Crystal record: RbLiCdSeS (C2221)

This crystal was derived from RbLiCdS2 (I-4m2; itself a constructed crystal) by replacing 50% of the S by Se in an ordered pattern.

We optimised the atoms and lattice with plane-wave r2SCAN in our DFT code, keeping the symmetry. We then ran the hybrid HSE06 (our DFT code) on the result. For comparison we relaxed it with PBEsol (our DFT code).

Computing times, on virtual CPUs of a shared Intel Xeon server
Method | k-points | One run
r2SCAN (our DFT code) | 5×5×5 | 2.7 min on 2 CPUs
PBEsol (our DFT code) | 5×5×5 | 3.2 min on 1 CPU
r2SCAN+D4 (our DFT code) | 5×5×5 | 2.7 min on 1 CPU
rMS-RPBEl (VASP) | 5×5×5 | not given
HSE06 (our DFT code) | 3×3×3 | 3.9 min on 1 CPU
DD-RSH-CAM (our DFT code) | 3×3×3 | 6 min on 1 CPU
One run is the wall time to compute the 10-atom cell from scratch, at fixed geometry with those k-points, plus any analysis of its bands, orbitals and charges, which differs between methods. One run of DD-RSH-CAM (our DFT code) leaves out the run for its permittivity.

The formation energy's elemental references include the S8 molecule.

data_RbLiCdSeS
_symmetry_space_group_name_H-M 'C2221'
_symmetry_Int_Tables_number 20
_cell_length_a 6.046
_cell_length_b 14.143
_cell_length_c 6.04
_cell_angle_alpha 90
_cell_angle_beta 90
_cell_angle_gamma 90
loop_
_atom_site_label
_atom_site_fract_x
_atom_site_fract_y
_atom_site_fract_z
Li1 0.7414 0 0
S1 0 0.4002 0.25
Se1 0 0.1104 0.25
Rb1 0 0.2494 0.75
Cd1 0.2528 0 0

Band gap (eV): r2SCAN gives 2.29, HSE06 gives 2.72, PBEsol gives 1.71
Formation energy (eV/atom): r2SCAN gives −1.236, PBEsol gives −1.052
Volume per atom (Å³): r2SCAN gives 25.82, PBEsol gives 24.85
Mean static permittivity: r2SCAN gives 10.1, PBEsol gives 11.1
Bulk modulus (GPa): PBEsol gives 25
Harmonic-mean electron mass (m_e): r2SCAN gives 0.241, PBEsol gives 0.204

In r2SCAN the gap is direct in this ordered cell; the valence edge is mainly Se p and S p. The hybrid DD-RSH-CAM in our DFT code disagrees on the band gap, giving 3.52 eV. rMS-RPBEl in the program VASP disagrees on the volume per atom, giving 27.77 Å³.

At 0 K, r2SCAN finds no imaginary vibration at the zone centre.